Relaxed structures: monolayer MoSSe (Se side down) on Ir(100)

The learned potential PET-MAD placed the sheet on the contact. DFT then relaxed the sheet and the contact's outer planes.

The sheet on a slab of the contact (Ir30Mo5S5Se5), relaxed in r2SCAN+rVV10:
45
Lattice="0 5.6061 0 -8.0916 -2.803 0 0 0 27.0962" pbc="T T F"
Ir -5.394 0 7.022
Ir -2.697 0 7.022
Ir 0 0 7.022
Ir -5.394 2.803 7.022
Ir -2.697 2.803 7.022
Ir 0 2.803 7.022
Ir -6.743 -1.401 8.802
Ir -4.046 -1.401 8.802
Ir -6.743 1.401 8.802
Ir -4.046 1.402 8.802
Ir -1.349 1.401 8.802
Ir -1.349 4.205 8.802
Ir -5.394 0 10.735
Ir -2.697 0 10.735
Ir 0 0 10.735
Ir -5.394 2.803 10.735
Ir -2.697 2.803 10.735
Ir 0 2.803 10.735
Ir -6.743 -1.401 12.639
Ir -4.046 -1.402 12.639
Ir -6.743 1.401 12.639
Ir -4.046 1.402 12.639
Ir -1.349 1.401 12.639
Ir -1.349 4.205 12.639
Ir -8.079 -0.014 14.437
Ir -5.407 -0.013 14.438
Ir -2.715 -0.011 14.471
Ir -5.388 2.793 14.49
Ir -2.679 2.79 14.47
Ir -0.004 5.597 14.49
Se -6.742 0.073 16.79
Se -3.469 0.083 16.851
Se -0.254 0.094 16.886
Se -5.138 2.897 16.886
Se -1.923 2.887 16.85
Mo -6.741 -1.749 18.562
Mo -5.124 1.018 18.555
Mo -1.885 1.039 18.568
Mo -3.507 3.842 18.569
Mo -0.27 3.821 18.556
S -6.742 0.11 20.079
S -3.505 0.105 20.084
S -0.262 0.094 20.075
S -5.13 2.896 20.075
S -1.889 2.908 20.085

The sheet on a slab of the contact (Ir36Mo5S5Se5), relaxed in r2SCAN+rVV10:
51
Lattice="0 5.6061 0 -8.0916 -2.803 0 0 0 29.0055" pbc="T T F"
Ir -6.743 -1.401 7.036
Ir -4.046 -1.401 7.036
Ir -6.743 1.401 7.036
Ir -4.046 1.402 7.036
Ir -1.349 1.401 7.036
Ir -1.349 4.205 7.036
Ir -5.394 0 8.819
Ir -2.697 0 8.819
Ir 0 0 8.819
Ir -5.394 2.803 8.819
Ir -2.697 2.803 8.819
Ir 0 2.803 8.819
Ir -6.743 -1.401 10.733
Ir -4.046 -1.401 10.733
Ir -6.743 1.401 10.733
Ir -4.046 1.402 10.733
Ir -1.349 1.401 10.733
Ir -1.349 4.205 10.733
Ir -5.394 0 12.642
Ir -2.697 0 12.642
Ir 0 0 12.642
Ir -5.394 2.803 12.642
Ir -2.697 2.803 12.642
Ir 0 2.803 12.642
Ir -6.743 -1.401 14.54
Ir -4.046 -1.402 14.54
Ir -6.743 1.401 14.54
Ir -4.046 1.402 14.54
Ir -1.349 1.401 14.54
Ir -1.349 4.205 14.54
Ir -8.08 -0.012 16.339
Ir -5.407 -0.014 16.34
Ir -2.713 -0.011 16.369
Ir -5.391 2.797 16.39
Ir -2.681 2.794 16.368
Ir -0.003 5.598 16.39
Se -6.743 0.069 18.688
Se -1.925 2.884 18.75
Se -3.469 0.081 18.75
Se -0.255 0.091 18.786
Se -5.139 2.893 18.786
Mo -6.743 -1.751 20.461
Mo -5.124 1.016 20.454
Mo -1.886 1.038 20.469
Mo -3.508 3.84 20.469
Mo -0.27 3.819 20.454
S -6.743 0.108 21.978
S -3.506 0.104 21.984
S -0.264 0.091 21.974
S -5.131 2.894 21.975
S -1.889 2.907 21.985
